Relaxed structures from a DFT study of the ligand transfer O* + SO2Cl2 → O-SO2Cl* + Cl*, which hands Cl to a top Ti atom (originally bonded to 5 O) on bare anatase TiO2(101)

They can include metastable forms and reference structures, such as a clean host or a free molecule. Learned potentials proposed many of the starting structures, and made any amorphous part.

A slab (Cl2O130STi64), relaxed in r2SCAN+rVV10 with the first 48 atoms held:
197
Lattice="12.7285 0 0 -3.7716 12.1569 0 0 0 30" pbc="T T F"
O 11.499 0.903 6
O 6.255 2.423 6
O 1.01 3.942 6
O 8.494 5.462 6
O 3.249 6.982 6
O -1.995 8.501 6
O 5.488 10.021 6
O 0.244 11.54 6
O 8.688 0.63 6.66
O 3.443 2.15 6.66
O 10.927 3.67 6.66
O 5.682 5.189 6.66
O 0.438 6.709 6.66
O 7.922 8.229 6.66
O 2.677 9.748 6.66
O -2.568 11.268 6.66
Ti 2.732 0.33 6.878
Ti 10.216 1.849 6.878
Ti 4.971 3.369 6.878
Ti -0.273 4.889 6.878
Ti 7.211 6.408 6.878
Ti 1.966 7.928 6.878
Ti 9.45 9.448 6.878
Ti 4.205 10.967 6.878
Ti 12.449 0.203 7.408
O 1.151 1.494 7.402
Ti 7.205 1.722 7.408
O 8.635 3.014 7.402
Ti 1.96 3.242 7.408
O 3.39 4.533 7.402
Ti 9.444 4.762 7.408
O -1.854 6.053 7.402
Ti 4.199 6.281 7.408
O 5.63 7.573 7.402
Ti -1.045 7.801 7.408
O 0.385 9.092 7.402
Ti 6.439 9.32 7.408
O 7.869 10.612 7.402
Ti 1.194 10.84 7.408
O 2.624 12.132 7.402
O 10.98 1.286 8.378
O 5.735 2.806 8.378
O 0.491 4.326 8.378
O 7.974 5.845 8.378
O 2.73 7.365 8.378
O -2.515 8.884 8.378
O 4.969 10.404 8.378
O -0.276 11.924 8.378
O 7.549 1.471 9.449
O 9.788 4.509 9.449
O -0.702 7.547 9.449
O 6.784 9.068 9.45
O 1.536 10.589 9.448
O 2.306 2.988 9.452
O 4.543 6.027 9.45
O -3.705 12.105 9.452
Ti 11.389 0.986 10.323
Ti 6.142 2.506 10.322
Ti 0.899 4.024 10.323
Ti 8.38 5.546 10.322
Ti 3.136 7.062 10.322
Ti -2.109 8.585 10.323
Ti 5.377 10.106 10.322
Ti 0.128 11.626 10.32
O 4.699 1.225 10.381
O -0.544 2.743 10.381
O 6.938 4.264 10.38
O 1.695 5.782 10.38
O 9.177 7.304 10.38
O 3.934 8.822 10.379
O -1.312 10.342 10.381
O 6.175 11.862 10.381
O 2.375 0.593 10.932
O 9.859 2.113 10.928
O 4.614 3.631 10.937
O -0.631 5.151 10.928
O 6.852 6.672 10.93
O 1.607 8.19 10.925
O 9.093 9.711 10.937
O 3.848 11.231 10.925
Ti 8.431 0.822 10.987
Ti 3.187 2.34 10.994
Ti 10.669 3.86 10.985
Ti 5.424 5.379 10.989
Ti 0.179 6.898 10.986
Ti 7.663 8.419 10.988
Ti 2.422 9.935 10.98
Ti -2.825 11.457 10.995
O 12.244 0.355 11.848
O 6.998 1.875 11.845
O 1.755 3.395 11.848
O 9.236 4.916 11.845
O 3.99 6.432 11.845
O -1.252 7.954 11.845
O 6.233 9.477 11.845
O 0.983 10.996 11.846
O 2.762 9.686 12.939
O 8.772 0.569 12.953
O 3.526 2.077 12.966
O 11.011 3.608 12.953
O 5.77 5.13 12.956
O 0.522 6.647 12.953
O 8.004 8.163 12.957
O -2.473 11.21 12.966
Ti 12.589 0.103 13.816
Ti 7.339 1.625 13.812
Ti 2.098 3.139 13.815
Ti 9.579 4.663 13.812
Ti 4.334 6.177 13.814
Ti -0.912 7.702 13.811
Ti 6.58 9.224 13.813
Ti 1.321 10.748 13.798
O 5.906 0.333 13.873
O 0.666 1.852 13.871
O 8.151 3.371 13.871
O 2.907 4.887 13.872
O 10.389 6.41 13.871
O 5.151 7.926 13.862
O -0.102 9.454 13.873
O 7.388 10.969 13.873
O 11.07 1.22 14.419
O 5.825 2.744 14.408
O 0.58 4.259 14.419
O 8.066 5.778 14.425
O 2.82 7.296 14.41
O -2.429 8.817 14.408
Ti 3.627 9.049 14.45
O 5.062 10.338 14.41
Ti 4.387 1.459 14.499
Ti -0.862 2.977 14.474
Ti 6.623 4.497 14.481
Ti 1.375 6.015 14.477
Ti 8.862 7.535 14.481
Ti -1.628 10.571 14.5
O -0.177 11.851 14.469
Ti 5.857 12.098 14.477
O 8.22 0.976 15.349
O 10.459 4.015 15.348
O -0.031 7.053 15.349
O 2.22 10.085 15.325
O 2.97 2.496 15.358
O 5.212 5.532 15.354
O 7.455 8.577 15.354
O -3.038 11.617 15.359
O 4.83 1.233 16.442
O -0.457 2.679 16.419
O 7.023 4.197 16.426
O 1.783 5.72 16.424
O 9.267 7.243 16.426
O 4.022 8.757 16.4
O -1.28 10.215 16.443
O 6.26 11.796 16.423
Ti 2.532 9.855 17.317
Ti 8.56 0.725 17.398
O 1.886 0.953 17.387
Ti 3.318 2.245 17.396
O 9.371 2.477 17.386
Ti 10.801 3.763 17.39
O 4.126 3.996 17.415
Ti 5.556 5.29 17.398
O -1.123 5.51 17.386
Ti 0.31 6.803 17.397
O 6.358 7.036 17.394
Ti 7.788 8.32 17.398
O 1.116 8.543 17.394
O 8.6 10.069 17.415
Ti -2.695 11.36 17.396
O 3.366 11.597 17.394
Ti 5.558 0.606 17.949
Ti 0.307 2.116 17.915
Ti 7.792 3.638 17.924
Ti 2.545 5.158 17.922
Ti 10.028 6.674 17.924
Ti 4.763 8.212 17.916
Ti -0.466 9.705 17.95
O 1.02 10.969 17.903
Ti 7.022 11.235 17.922
O 12.324 0.298 18.15
O 1.833 3.335 18.15
O 4.07 6.383 18.149
O 6.304 9.415 18.149
O 7.093 1.822 18.168
O 9.322 4.852 18.154
O -1.173 7.879 18.168
O 9.515 0.028 18.806
O 4.236 1.522 18.815
O 11.752 3.062 18.799
O 6.511 4.593 18.805
O 1.259 6.098 18.806
O 8.737 7.614 18.805
O 3.472 9.162 18.769
O -1.733 10.697 18.815
O 0.631 9.693 20.281
O 2.12 11.713 20.285
S 1.245 10.797 20.944
Cl -0.202 11.862 21.827
Cl 2.249 10.053 22.51

A slab (Cl2O130STi64), relaxed in r2SCAN+rVV10 with the first 48 atoms held:
197
Lattice="12.7285 0 0 -3.7716 12.1569 0 0 0 30" pbc="T T F"
O 11.499 0.903 6
O 6.255 2.423 6
O 1.01 3.942 6
O 8.494 5.462 6
O 3.249 6.982 6
O -1.995 8.501 6
O 5.488 10.021 6
O 0.244 11.54 6
O 8.688 0.63 6.66
O 3.443 2.15 6.66
O 10.927 3.67 6.66
O 5.682 5.189 6.66
O 0.438 6.709 6.66
O 7.922 8.229 6.66
O 2.677 9.748 6.66
O -2.568 11.268 6.66
Ti 2.732 0.33 6.878
Ti 10.216 1.849 6.878
Ti 4.971 3.369 6.878
Ti -0.273 4.889 6.878
Ti 7.211 6.408 6.878
Ti 1.966 7.928 6.878
Ti 9.45 9.448 6.878
Ti 4.205 10.967 6.878
Ti 12.449 0.203 7.408
O 1.151 1.494 7.402
Ti 7.205 1.722 7.408
O 8.635 3.014 7.402
Ti 1.96 3.242 7.408
O 3.39 4.533 7.402
Ti 9.444 4.762 7.408
O -1.854 6.053 7.402
Ti 4.199 6.281 7.408
O 5.63 7.573 7.402
Ti -1.045 7.801 7.408
O 0.385 9.092 7.402
Ti 6.439 9.32 7.408
O 7.869 10.612 7.402
Ti 1.194 10.84 7.408
O 2.624 12.132 7.402
O 10.98 1.286 8.378
O 5.735 2.806 8.378
O 0.491 4.326 8.378
O 7.974 5.845 8.378
O 2.73 7.365 8.378
O -2.515 8.884 8.378
O 4.969 10.404 8.378
O -0.276 11.924 8.378
O 7.548 1.47 9.448
O 2.304 2.989 9.449
O 9.787 4.509 9.449
O 4.544 6.029 9.45
O -0.702 7.549 9.449
O 1.538 10.587 9.448
O -3.706 12.106 9.45
O 6.785 9.066 9.454
Ti 11.386 0.986 10.323
Ti 6.141 2.507 10.322
Ti 0.896 4.026 10.323
Ti 8.38 5.547 10.322
Ti 3.137 7.066 10.322
Ti -2.109 8.585 10.322
Ti 5.38 10.101 10.322
Ti 0.13 11.625 10.322
O 4.698 1.225 10.38
O -0.545 2.744 10.38
O 6.939 4.264 10.38
O 1.694 5.784 10.38
O 9.178 7.303 10.382
O 3.935 8.822 10.381
O -1.312 10.342 10.38
O 6.174 11.86 10.381
O 2.374 0.593 10.932
O 9.858 2.112 10.928
O 4.614 3.633 10.931
O -0.631 5.152 10.927
O 6.854 6.671 10.934
O 1.609 8.192 10.928
O 9.093 9.71 10.934
O 3.848 11.23 10.927
Ti 8.43 0.819 10.985
Ti 3.185 2.34 10.987
Ti 10.67 3.859 10.985
Ti 5.424 5.38 10.988
Ti 0.181 6.899 10.986
Ti 7.666 8.417 11
Ti 2.421 9.939 10.984
Ti -2.826 11.458 10.987
O 12.242 0.356 11.845
O 6.997 1.875 11.844
O 1.752 3.396 11.845
O 9.236 4.917 11.846
O 3.993 6.435 11.846
O -1.254 7.954 11.846
O 6.234 9.472 11.85
O 0.988 10.994 11.844
O 8.772 0.567 12.951
O 3.527 2.088 12.955
O 11.012 3.608 12.951
O 5.769 5.129 12.956
O 0.523 6.646 12.951
O 8.013 8.161 12.97
O 2.763 9.686 12.951
O -2.484 11.202 12.956
Ti 12.584 0.101 13.815
Ti 7.34 1.622 13.81
Ti 2.095 3.143 13.813
Ti 9.578 4.664 13.809
Ti 4.336 6.184 13.814
Ti -0.912 7.703 13.81
Ti 6.585 9.213 13.814
Ti 1.331 10.741 13.81
O 5.912 0.331 13.869
O 0.668 1.85 13.868
O 8.148 3.372 13.867
O 2.908 4.89 13.868
O 10.391 6.409 13.878
O 5.149 7.929 13.872
O -0.101 9.451 13.867
O 7.386 10.965 13.872
O 11.07 1.217 14.415
O 5.824 2.738 14.415
O 0.581 4.259 14.416
O 8.068 5.776 14.436
O 2.822 7.299 14.416
O -2.42 8.815 14.437
O 5.061 10.336 14.417
O -0.185 11.858 14.414
Ti 4.383 1.457 14.476
Ti -0.86 2.974 14.471
Ti 6.622 4.495 14.476
Ti 1.382 6.016 14.47
Ti 8.87 7.53 14.515
Ti 3.621 9.058 14.473
Ti -1.625 10.576 14.477
Ti 5.855 12.09 14.473
O 8.221 0.973 15.347
O 10.458 4.007 15.345
O -0.023 7.057 15.344
O 2.212 10.092 15.347
O 2.976 2.494 15.352
O 5.214 5.536 15.353
O 7.455 8.572 15.362
O -3.037 11.613 15.353
O 4.788 1.158 16.422
O -0.456 2.678 16.416
O 7.008 4.181 16.419
O 1.784 5.718 16.416
O 4.026 8.755 16.42
O -1.211 10.301 16.42
O 6.264 11.793 16.419
O 9.274 7.233 16.458
Ti 8.565 0.717 17.39
O 1.886 0.954 17.4
Ti 3.315 2.243 17.393
O 9.369 2.463 17.387
Ti 10.793 3.77 17.376
O 4.124 3.991 17.399
Ti 5.552 5.28 17.394
O -1.126 5.517 17.377
Ti 0.304 6.808 17.376
O 6.368 7.025 17.402
Ti 7.804 8.315 17.392
O 1.129 8.554 17.387
Ti 2.558 9.839 17.391
O 8.61 10.069 17.401
Ti -2.692 11.364 17.394
O 3.363 11.587 17.386
Ti 5.553 0.595 17.92
Ti 0.3 2.122 17.92
Ti 7.786 3.624 17.909
Ti 2.538 5.159 17.919
Ti 4.791 8.194 17.917
Ti -0.45 9.723 17.912
Ti 7.027 11.229 17.916
Ti 10.043 6.668 17.992
O 12.326 0.296 18.148
O 1.833 3.336 18.144
O 9.299 4.843 18.107
O 4.075 6.372 18.148
O -1.165 7.916 18.106
O 6.316 9.411 18.144
O 7.083 1.804 18.153
O 1.08 10.932 18.154
O 9.515 0.017 18.799
O 4.269 1.542 18.8
O 11.742 3.07 18.791
O 6.511 4.577 18.803
O 1.253 6.107 18.791
O 8.726 7.637 18.821
O 3.508 9.139 18.799
O -1.741 10.655 18.803
O 10.764 6.133 20.137
Cl 8.3 5.803 21.414
S 10.216 6.39 21.439
Cl 10.057 8.379 21.64
O 10.851 5.86 22.587

A slab (Cl2O130STi64), relaxed in r2SCAN+rVV10 with the first 48 atoms held:
197
Lattice="12.7285 0 0 -3.7716 12.1569 0 0 0 30" pbc="T T F"
O 11.499 0.903 6
O 6.255 2.423 6
O 1.01 3.942 6
O 8.494 5.462 6
O 3.249 6.982 6
O -1.995 8.501 6
O 5.488 10.021 6
O 0.244 11.54 6
O 8.688 0.63 6.66
O 3.443 2.15 6.66
O 10.927 3.67 6.66
O 5.682 5.189 6.66
O 0.438 6.709 6.66
O 7.922 8.229 6.66
O 2.677 9.748 6.66
O -2.568 11.268 6.66
Ti 2.732 0.33 6.878
Ti 10.216 1.849 6.878
Ti 4.971 3.369 6.878
Ti -0.273 4.889 6.878
Ti 7.211 6.408 6.878
Ti 1.966 7.928 6.878
Ti 9.45 9.448 6.878
Ti 4.205 10.967 6.878
Ti 12.449 0.203 7.408
O 1.151 1.494 7.402
Ti 7.205 1.722 7.408
O 8.635 3.014 7.402
Ti 1.96 3.242 7.408
O 3.39 4.533 7.402
Ti 9.444 4.762 7.408
O -1.854 6.053 7.402
Ti 4.199 6.281 7.408
O 5.63 7.573 7.402
Ti -1.045 7.801 7.408
O 0.385 9.092 7.402
Ti 6.439 9.32 7.408
O 7.869 10.612 7.402
Ti 1.194 10.84 7.408
O 2.624 12.132 7.402
O 10.98 1.286 8.378
O 5.735 2.806 8.378
O 0.491 4.326 8.378
O 7.974 5.845 8.378
O 2.73 7.365 8.378
O -2.515 8.884 8.378
O 4.969 10.404 8.378
O -0.276 11.924 8.378
O 7.549 1.468 9.45
O 2.304 2.989 9.448
O 9.789 4.509 9.449
O 4.542 6.029 9.449
O -0.7 7.548 9.449
O 6.782 9.069 9.449
O -3.707 12.107 9.449
O 1.541 10.585 9.455
Ti 11.386 0.987 10.322
Ti 6.141 2.505 10.322
Ti 0.896 4.027 10.322
Ti 8.381 5.547 10.322
Ti 3.135 7.067 10.321
Ti -2.108 8.586 10.323
Ti 5.374 10.105 10.323
Ti 0.136 11.62 10.323
O 4.701 1.222 10.381
O -0.546 2.745 10.379
O 6.939 4.263 10.379
O 1.694 5.784 10.38
O 9.178 7.303 10.38
O 3.933 8.823 10.381
O -1.309 10.342 10.381
O 6.172 11.862 10.38
O 2.375 0.592 10.927
O 9.858 2.112 10.931
O 4.613 3.631 10.926
O -0.631 5.152 10.932
O 6.853 6.672 10.925
O 1.609 8.191 10.934
O 9.093 9.712 10.928
O 3.848 11.229 10.934
Ti 8.43 0.821 10.988
Ti 3.184 2.338 10.984
Ti 10.669 3.86 10.986
Ti 5.425 5.378 10.984
Ti 0.179 6.9 10.987
Ti 7.664 8.419 10.985
Ti 2.422 9.937 11.001
Ti -2.824 11.459 10.985
O 12.243 0.357 11.844
O 6.997 1.874 11.845
O 1.753 3.394 11.844
O 9.237 4.916 11.844
O 3.992 6.438 11.846
O -1.252 7.955 11.845
O 6.229 9.473 11.846
O 0.99 10.991 11.851
O 5.767 5.128 12.946
O 8.772 0.565 12.956
O 3.527 2.086 12.953
O 11.01 3.607 12.955
O 0.526 6.651 12.956
O 8.005 8.166 12.951
O 2.769 9.679 12.974
O -2.482 11.207 12.953
Ti 12.585 0.104 13.811
Ti 7.339 1.619 13.814
Ti 2.095 3.142 13.81
Ti 9.58 4.664 13.812
Ti 4.33 6.187 13.805
Ti -0.908 7.704 13.814
Ti 6.571 9.223 13.81
Ti 1.34 10.733 13.818
O 5.913 0.327 13.873
O 0.667 1.851 13.87
O 8.152 3.369 13.864
O 2.902 4.893 13.864
O 10.392 6.41 13.867
O 5.146 7.929 13.881
O -0.096 9.449 13.873
O 7.381 10.971 13.865
O 11.071 1.221 14.418
O 5.825 2.736 14.412
O 0.579 4.259 14.412
O 8.065 5.779 14.412
O 2.825 7.295 14.442
O -2.423 8.819 14.415
O 5.063 10.335 14.436
O -0.184 11.856 14.419
Ti 4.381 1.454 14.475
Ti -0.862 2.977 14.477
Ti 6.626 4.491 14.461
Ti 1.377 6.014 14.476
Ti 8.865 7.536 14.47
Ti 3.623 9.052 14.52
Ti -1.624 10.578 14.475
Ti 5.858 12.096 14.479
O 2.976 2.494 15.348
O 5.214 5.523 15.338
O 7.462 8.579 15.344
O -3.033 11.613 15.348
O 8.218 0.976 15.353
O 10.459 4.015 15.352
O -0.032 7.056 15.352
O 2.21 10.092 15.365
O 4.79 1.157 16.423
O -0.455 2.682 16.424
O 7.03 4.197 16.407
O 1.758 5.697 16.418
O 9.267 7.237 16.415
O -1.221 10.275 16.421
O 6.268 11.813 16.422
O 4.032 8.761 16.47
Ti 8.563 0.728 17.396
O 1.889 0.952 17.387
Ti 3.321 2.239 17.392
O 9.368 2.478 17.395
Ti 10.799 3.764 17.395
O 4.125 3.984 17.389
Ti 5.547 5.298 17.352
O -1.124 5.512 17.4
Ti 0.309 6.801 17.395
O 6.358 7.038 17.364
Ti 7.782 8.326 17.376
O 1.121 8.546 17.401
Ti 2.559 9.835 17.404
O 8.61 10.073 17.389
Ti -2.691 11.359 17.391
O 3.364 11.591 17.407
Ti 5.553 0.594 17.921
Ti 0.308 2.115 17.921
Ti 7.782 3.644 17.911
Ti 2.541 5.146 17.908
Ti 10.022 6.68 17.916
Ti -0.456 9.715 17.92
Ti 7.03 11.241 17.917
Ti 4.789 8.194 18.007
O 7.08 1.821 18.146
O 4.056 6.368 18.086
O -1.173 7.893 18.147
O 6.319 9.43 18.119
O 1.067 10.934 18.145
O 12.333 0.296 18.151
O 1.84 3.325 18.16
O 9.316 4.856 18.153
O 9.518 0.029 18.801
O 4.272 1.544 18.804
O 11.751 3.061 18.802
O 6.499 4.603 18.781
O 1.268 6.099 18.8
O 8.731 7.62 18.793
O 3.475 9.151 18.833
O -1.741 10.66 18.8
O 5.538 7.601 20.151
Cl 4.337 5.289 21.222
S 5.531 6.903 21.397
Cl 7.332 6.062 21.61
O 5.193 7.572 22.599

A slab (Cl2O130STi64), relaxed in r2SCAN+rVV10 with the first 48 atoms held:
197
Lattice="12.7285 0 0 -3.7716 12.1569 0 0 0 30" pbc="T T F"
O 11.499 0.903 6
O 6.255 2.423 6
O 1.01 3.942 6
O 8.494 5.462 6
O 3.249 6.982 6
O -1.995 8.501 6
O 5.488 10.021 6
O 0.244 11.54 6
O 8.688 0.63 6.66
O 3.443 2.15 6.66
O 10.927 3.67 6.66
O 5.682 5.189 6.66
O 0.438 6.709 6.66
O 7.922 8.229 6.66
O 2.677 9.748 6.66
O -2.568 11.268 6.66
Ti 2.732 0.33 6.878
Ti 10.216 1.849 6.878
Ti 4.971 3.369 6.878
Ti -0.273 4.889 6.878
Ti 7.211 6.408 6.878
Ti 1.966 7.928 6.878
Ti 9.45 9.448 6.878
Ti 4.205 10.967 6.878
Ti 12.449 0.203 7.408
O 1.151 1.494 7.402
Ti 7.205 1.722 7.408
O 8.635 3.014 7.402
Ti 1.96 3.242 7.408
O 3.39 4.533 7.402
Ti 9.444 4.762 7.408
O -1.854 6.053 7.402
Ti 4.199 6.281 7.408
O 5.63 7.573 7.402
Ti -1.045 7.801 7.408
O 0.385 9.092 7.402
Ti 6.439 9.32 7.408
O 7.869 10.612 7.402
Ti 1.194 10.84 7.408
O 2.624 12.132 7.402
O 10.98 1.286 8.378
O 5.735 2.806 8.378
O 0.491 4.326 8.378
O 7.974 5.845 8.378
O 2.73 7.365 8.378
O -2.515 8.884 8.378
O 4.969 10.404 8.378
O -0.276 11.924 8.378
O 7.548 1.471 9.449
O 9.786 4.51 9.449
O -0.703 7.549 9.449
O 1.54 10.586 9.45
O 2.306 2.986 9.458
O 4.538 6.025 9.455
O 6.785 9.074 9.455
O -3.703 12.107 9.458
Ti 11.395 0.984 10.319
Ti 6.139 2.508 10.321
Ti 0.901 4.018 10.319
Ti 8.378 5.548 10.319
Ti 3.131 7.057 10.323
Ti -2.111 8.587 10.321
Ti 5.381 10.112 10.323
Ti 0.12 11.632 10.296
O 4.698 1.221 10.384
O -0.548 2.746 10.38
O 6.931 4.268 10.38
O 1.693 5.781 10.382
O 9.171 7.309 10.381
O 3.932 8.824 10.369
O -1.309 10.345 10.384
O 6.174 11.864 10.382
O 2.378 0.59 10.936
O 9.857 2.113 10.933
O 4.612 3.631 10.943
O -0.632 5.153 10.933
O 6.848 6.675 10.928
O 1.607 8.191 10.927
O 9.093 9.713 10.943
O 3.847 11.231 10.927
Ti 8.433 0.827 10.991
Ti 3.188 2.34 11.019
Ti 10.668 3.862 10.991
Ti 5.424 5.382 10.998
Ti 0.176 6.896 10.991
Ti 7.661 8.419 10.998
Ti 2.442 9.922 10.979
Ti -2.825 11.455 11.019
O 12.24 0.36 11.848
O 6.992 1.879 11.84
O 1.749 3.397 11.848
O 9.228 4.922 11.839
O -1.256 7.959 11.84
O 0.99 10.991 11.837
O 3.986 6.453 11.854
O 6.212 9.475 11.854
O 8.748 0.557 12.958
O 3.514 2.083 12.982
O 10.996 3.619 12.953
O 5.755 5.145 12.956
O 0.526 6.673 12.958
O 7.985 8.172 12.957
O 2.781 9.672 12.971
O -2.483 11.22 12.982
Ti 1.27 10.785 13.716
Ti 12.583 0.114 13.813
Ti 7.318 1.631 13.808
Ti 2.085 3.142 13.813
Ti 9.566 4.672 13.806
Ti 4.308 6.184 13.819
Ti -0.924 7.721 13.808
Ti 6.565 9.247 13.819
O 5.881 0.344 13.872
O 0.647 1.866 13.87
O 8.132 3.382 13.856
O 2.883 4.91 13.867
O 10.374 6.425 13.856
O 5.123 7.946 13.908
O -0.12 9.475 13.872
O 7.359 10.985 13.867
O 11.049 1.238 14.405
O 5.807 2.753 14.408
O 0.557 4.273 14.405
O 8.052 5.788 14.424
O -2.442 8.831 14.408
Ti -0.879 2.989 14.486
Ti 6.618 4.501 14.475
Ti 1.35 6.02 14.493
O 2.82 7.306 14.502
Ti 8.857 7.539 14.475
Ti 3.626 9.049 14.507
O 5.052 10.336 14.503
O -0.19 11.86 14.484
Ti 5.844 12.12 14.494
Ti 4.374 1.475 14.561
Ti -1.646 10.579 14.562
O 8.189 1 15.343
O 10.433 4.034 15.343
O 5.193 5.532 15.342
O -0.063 7.075 15.343
O 7.45 8.595 15.342
O 2.172 10.121 15.292
O 2.934 2.513 15.358
O -3.065 11.646 15.359
O -0.493 2.706 16.427
O 6.993 4.206 16.418
O 1.695 5.7 16.426
O 9.25 7.268 16.418
O 6.253 11.885 16.426
O 4.798 1.284 16.487
O -1.338 10.231 16.486
O 3.884 8.859 16.727
Ti 2.384 9.965 17.112
Ti 8.502 0.757 17.399
O 1.846 0.983 17.375
Ti 3.279 2.242 17.406
O 9.322 2.514 17.38
Ti 10.756 3.796 17.391
O 4.074 3.995 17.381
Ti 5.469 5.242 17.36
O -1.173 5.545 17.38
Ti 0.262 6.85 17.398
O 6.302 7.078 17.376
Ti 7.808 8.418 17.36
O 1.054 8.588 17.362
O 8.586 10.119 17.381
Ti -2.704 11.398 17.405
O 3.304 11.643 17.362
O 0.898 11.059 17.745
Ti 0.261 2.15 17.938
Ti 7.751 3.671 17.937
Ti 2.473 5.167 17.926
Ti 9.985 6.703 17.937
Ti 6.992 11.3 17.926
O 3.998 6.366 18.039
O 6.299 9.489 18.038
Ti 5.511 0.638 18.063
Ti 4.945 8.077 18.097
Ti -0.511 9.741 18.063
O 12.293 0.337 18.168
O 7.055 1.855 18.192
O 1.786 3.353 18.168
O 9.273 4.888 18.164
O -1.216 7.906 18.192
O 9.451 0.046 18.801
O 4.174 1.585 18.849
O 11.7 3.101 18.801
O 6.435 4.611 18.78
O 1.223 6.154 18.801
O 8.697 7.681 18.78
O -1.811 10.737 18.849
O 2.85 9.621 19.193
O 0.579 9.76 20.044
O 2.044 11.748 20.045
S 1.932 10.296 20.129
Cl 5.132 7.939 20.33
Cl 2.574 9.822 21.951
